Relaxed structures: Fm-3m CaS(100) on Fddd RuAl2(001)

6 cells of CaS(100) on 5 of RuAl2(001), with [01-1] along [310]; the film is strained by +0.9% and −4.3% in the plane and +0.8% along its normal. The learned potential PET-MAD placed the film on the substrate, for up to three pairs of terminations. DFT then relaxed up to 6 Å on each side of the interface, with the rest of the substrate held and the rest of the film rigid, and the same atoms of each slab alone.

The interface (110 Al, 42 Ca, 55 Ru and 42 S atoms), relaxed in r2SCAN+rVV10:
249
Lattice="-7.0114 4.0471 0 -9.0918 -8.0941 0 0 0 56" pbc="T T F"
Al -10.35 -4.707 7.043
Al -5.727 -4.707 7.043
Al -12.617 -3.393 7.046
Al -7.994 -3.393 7.046
Al -8.115 -0.661 7.043
Al -3.492 -0.661 7.043
Al -10.383 0.654 7.046
Al -5.76 0.654 7.046
Al -1.137 0.654 7.046
Al -5.881 3.387 7.043
Ru -7.975 -6.074 7.245
Ru -10.363 -2.027 7.245
Ru -5.74 -2.027 7.245
Ru -8.129 2.02 7.245
Ru -3.506 2.02 7.245
Al -13.751 -5.375 9.311
Al -9.128 -5.375 9.311
Al -13.844 -2.726 9.313
Al -9.221 -2.726 9.313
Al -4.598 -2.726 9.313
Al -11.516 -1.328 9.311
Al -6.893 -1.328 9.311
Al -2.271 -1.328 9.311
Al -6.986 1.321 9.313
Al -2.363 1.321 9.313
Ru -11.483 -4.051 9.389
Ru -6.86 -4.051 9.389
Ru -9.248 -0.004 9.389
Ru -4.625 -0.004 9.389
Ru -7.014 4.043 9.389
Al -9.149 -6.76 11.518
Al -11.425 -5.385 11.517
Al -6.802 -5.385 11.517
Ru -13.793 -4.049 11.547
Ru -9.17 -4.049 11.547
Al -11.538 -2.713 11.518
Al -6.915 -2.713 11.518
Al -9.19 -1.338 11.517
Al -4.567 -1.338 11.517
Ru -11.558 -0.002 11.547
Ru -6.936 -0.002 11.547
Ru -2.313 -0.002 11.547
Al -9.303 1.334 11.518
Al -4.68 1.334 11.518
Al -6.956 2.709 11.517
Ru -10.286 -6.071 13.708
Al -12.652 -4.739 13.708
Al -8.029 -4.739 13.708
Al -14.932 -3.356 13.708
Al -10.309 -3.356 13.708
Al -5.686 -3.356 13.708
Ru -12.675 -2.024 13.708
Ru -8.052 -2.024 13.708
Ru -3.429 -2.023 13.708
Al -10.418 -0.692 13.708
Al -5.795 -0.692 13.708
Al -1.172 -0.692 13.708
Al -8.074 0.691 13.708
Al -3.451 0.691 13.708
Ru -5.817 2.023 13.708
Al -10.232 -7.403 15.901
Ru -7.975 -6.071 15.901
Al -10.341 -4.739 15.901
Al -5.718 -4.739 15.901
Al -12.62 -3.356 15.901
Al -7.997 -3.356 15.901
Ru -10.363 -2.024 15.901
Ru -5.74 -2.023 15.901
Al -8.106 -0.692 15.901
Al -3.483 -0.692 15.901
Al -10.386 0.691 15.901
Al -5.763 0.691 15.901
Ru -8.129 2.023 15.901
Ru -3.506 2.024 15.901
Al -5.872 3.356 15.901
Al -13.737 -5.379 18.094
Al -9.114 -5.379 18.094
Ru -11.48 -4.047 18.094
Ru -6.857 -4.047 18.094
Al -13.846 -2.715 18.094
Al -9.223 -2.715 18.094
Al -4.6 -2.715 18.094
Al -11.503 -1.332 18.094
Al -6.88 -1.332 18.094
Al -2.257 -1.332 18.094
Ru -9.246 0 18.094
Ru -4.623 0 18.094
Ru 0 0 18.094
Al -6.989 1.332 18.094
Al -2.366 1.332 18.094
Al -9.146 -6.762 20.288
Al -11.426 -5.379 20.288
Al -6.803 -5.379 20.288
Ru -13.792 -4.047 20.288
Ru -9.169 -4.047 20.288
Ru -4.546 -4.047 20.288
Al -11.535 -2.715 20.288
Al -6.912 -2.715 20.288
Al -9.191 -1.332 20.288
Al -4.569 -1.332 20.288
Ru -6.934 0 20.288
Ru -2.312 0 20.288
Al -9.3 1.332 20.288
Al -4.677 1.332 20.288
Al -6.957 2.715 20.288
Ru -10.286 -6.071 22.48
Al -12.652 -4.739 22.48
Al -8.029 -4.739 22.48
Al -14.932 -3.356 22.48
Al -10.309 -3.356 22.48
Al -5.686 -3.356 22.48
Ru -12.675 -2.024 22.48
Ru -8.052 -2.024 22.48
Ru -3.429 -2.023 22.48
Al -10.418 -0.692 22.48
Al -5.795 -0.692 22.48
Al -1.172 -0.692 22.48
Al -8.074 0.691 22.48
Al -3.451 0.691 22.48
Ru -5.817 2.023 22.48
Al -5.748 -4.73 24.649
Al -8.128 -0.688 24.649
Al -3.49 -0.689 24.648
Al -10.244 -7.403 24.685
Ru -12.591 -6.066 24.674
Ru -7.979 -6.072 24.678
Al -10.363 -4.736 24.657
Al -12.631 -3.351 24.685
Al -8.04 -3.344 24.712
Ru -10.37 -2.035 24.674
Ru -5.745 -2.029 24.661
Al -10.4 0.691 24.669
Al -5.782 0.699 24.687
Ru -8.127 2.02 24.667
Al -5.878 3.356 24.669
Al -9.124 -5.324 26.835
Al -11.529 -1.288 26.813
Al -6.865 -1.303 26.797
Al -2.282 -1.304 26.834
Ru -9.279 -0.011 26.826
Ru -4.581 0.012 26.828
Al -13.732 -5.361 26.863
Ru -6.855 -4.055 26.868
Ru -11.476 -4.045 26.882
Al -13.864 -2.699 26.901
Al -4.595 -2.716 26.869
Ru -0.011 -0.011 26.855
Al -2.35 1.344 26.917
Al -6.994 1.403 26.922
Al -9.221 -2.627 27.007
Al -9.129 -6.804 28.939
Al -11.417 -2.67 28.949
Ru -6.876 -0.06 28.903
Al -9.156 1.266 28.93
Al -6.907 -2.686 29.009
Al -4.592 -1.319 29.024
Al -4.701 1.301 29.034
Al -6.83 -5.361 29.118
Ru -9.135 -4.121 29.089
Ru -13.755 -3.998 29.086
Ru -11.525 0.02 29.125
Ru -2.28 -0.032 29.131
Al -11.488 -5.36 29.16
Al -6.973 2.665 29.435
Al -9.133 -1.267 29.517
S -10.476 -4.605 31.544
S -5.152 -3.312 31.642
S -14.031 -2.709 31.633
S -3.293 0.068 31.626
Ca -6.137 -0.497 31.768
Ca -9.477 1.419 31.844
Ca -9.737 -7.331 31.893
Ca -13.242 -5.338 31.874
Ca -7.838 -3.938 31.881
Ca -11.393 -1.919 31.892
S -8.767 -1.302 32.072
S -6.835 2.208 32.061
S -9.746 -7.293 34.709
S -13.197 -5.312 34.691
Ca -10.536 -4.615 34.694
S -7.852 -3.989 34.691
Ca -5.177 -3.275 34.655
Ca -14.061 -2.635 34.678
S -11.403 -1.941 34.711
S -5.994 -0.592 34.681
Ca -3.324 0.076 34.656
S -9.53 1.452 34.713
Ca -6.832 2.118 34.749
Ca -8.695 -1.251 34.756
Ca -9.729 -7.33 37.548
Ca -13.235 -5.307 37.548
S -10.551 -4.632 37.548
Ca -7.868 -3.958 37.548
S -5.184 -3.283 37.548
S -14.057 -2.609 37.548
Ca -11.373 -1.934 37.548
S -8.689 -1.26 37.548
Ca -6.005 -0.585 37.548
S -3.322 0.089 37.548
Ca -9.511 1.438 37.548
S -6.827 2.113 37.548
S -9.729 -7.33 40.412
S -13.235 -5.307 40.412
Ca -10.551 -4.632 40.412
S -7.868 -3.958 40.412
Ca -5.184 -3.283 40.412
Ca -14.057 -2.609 40.412
S -11.373 -1.934 40.412
Ca -8.689 -1.26 40.412
S -6.005 -0.585 40.412
Ca -3.322 0.089 40.412
S -9.511 1.438 40.412
Ca -6.827 2.113 40.412
Ca -9.729 -7.33 43.276
Ca -13.235 -5.307 43.276
S -10.551 -4.632 43.276
Ca -7.868 -3.958 43.276
S -5.184 -3.283 43.276
S -14.057 -2.609 43.276
Ca -11.373 -1.934 43.276
S -8.689 -1.26 43.276
Ca -6.005 -0.585 43.276
S -3.322 0.089 43.276
Ca -9.511 1.438 43.276
S -6.827 2.113 43.276
S -9.726 -7.327 46.114
S -13.232 -5.304 46.114
Ca -10.547 -4.629 46.146
S -7.864 -3.955 46.114
Ca -5.179 -3.28 46.146
Ca -14.053 -2.606 46.146
S -11.37 -1.931 46.114
Ca -8.685 -1.257 46.146
S -6.002 -0.582 46.114
Ca -3.317 0.092 46.146
S -9.508 1.442 46.114
Ca -6.823 2.116 46.146
Ca -9.727 -7.329 48.924
Ca -13.233 -5.306 48.924
Ca -7.865 -3.957 48.924
Ca -11.371 -1.933 48.924
Ca -6.003 -0.584 48.924
Ca -9.509 1.439 48.924
S -10.549 -4.63 49.01
S -5.181 -3.281 49.01
S -14.054 -2.607 49.01
S -8.687 -1.258 49.01
S -3.319 0.091 49.01
S -6.825 2.115 49.01

The strained slab of Fm-3m CaS(100) alone (42 Ca and 42 S atoms), relaxed in r2SCAN+rVV10:
84
Lattice="-7.0114 4.0471 0 -9.0918 -8.0941 0 0 0 30.24" pbc="T T F"
S -10.57 -4.607 6.522
S -5.202 -3.259 6.522
S -14.076 -2.584 6.522
S -8.708 -1.235 6.522
S -3.34 0.114 6.522
S -6.846 2.138 6.522
Ca -9.748 -7.306 6.618
Ca -13.254 -5.282 6.618
Ca -7.886 -3.933 6.618
Ca -11.392 -1.91 6.618
Ca -6.024 -0.561 6.618
Ca -9.53 1.463 6.618
S -9.749 -7.306 9.411
S -13.255 -5.282 9.411
Ca -10.571 -4.608 9.389
S -7.887 -3.933 9.411
Ca -5.203 -3.259 9.389
Ca -14.076 -2.584 9.389
S -11.393 -1.91 9.411
Ca -8.709 -1.235 9.389
S -6.025 -0.561 9.412
Ca -3.341 0.114 9.389
S -9.531 1.463 9.411
Ca -6.847 2.137 9.389
Ca -9.749 -7.306 12.254
Ca -13.255 -5.283 12.254
S -10.571 -4.608 12.254
Ca -7.887 -3.933 12.254
S -5.203 -3.259 12.254
S -14.077 -2.585 12.254
Ca -11.393 -1.91 12.254
S -8.709 -1.235 12.254
Ca -6.025 -0.561 12.254
S -3.341 0.114 12.254
Ca -9.531 1.463 12.254
S -6.847 2.137 12.254
S -9.749 -7.306 15.118
S -13.255 -5.283 15.118
Ca -10.571 -4.608 15.118
S -7.887 -3.933 15.118
Ca -5.203 -3.259 15.118
Ca -14.077 -2.585 15.118
S -11.393 -1.91 15.118
Ca -8.709 -1.235 15.118
S -6.025 -0.561 15.118
Ca -3.341 0.114 15.118
S -9.531 1.463 15.118
Ca -6.847 2.137 15.118
Ca -9.749 -7.306 17.982
Ca -13.255 -5.283 17.982
S -10.571 -4.608 17.982
Ca -7.887 -3.933 17.982
S -5.203 -3.259 17.982
S -14.077 -2.585 17.982
Ca -11.393 -1.91 17.982
S -8.709 -1.235 17.982
Ca -6.025 -0.561 17.982
S -3.341 0.114 17.982
Ca -9.531 1.463 17.982
S -6.847 2.137 17.982
S -9.746 -7.303 20.82
S -13.252 -5.279 20.82
S -7.884 -3.93 20.82
S -11.39 -1.907 20.82
S -6.022 -0.558 20.82
S -9.528 1.466 20.82
Ca -10.567 -4.605 20.852
Ca -5.199 -3.256 20.852
Ca -14.072 -2.581 20.852
Ca -8.705 -1.232 20.852
Ca -3.337 0.117 20.852
Ca -6.843 2.14 20.852
Ca -9.747 -7.305 23.63
Ca -13.252 -5.281 23.63
Ca -7.885 -3.932 23.63
Ca -11.39 -1.909 23.63
Ca -6.023 -0.56 23.63
Ca -9.528 1.464 23.63
S -10.568 -4.606 23.715
S -5.201 -3.257 23.715
S -14.074 -2.582 23.715
S -8.706 -1.233 23.715
S -3.339 0.116 23.715
S -6.844 2.139 23.715
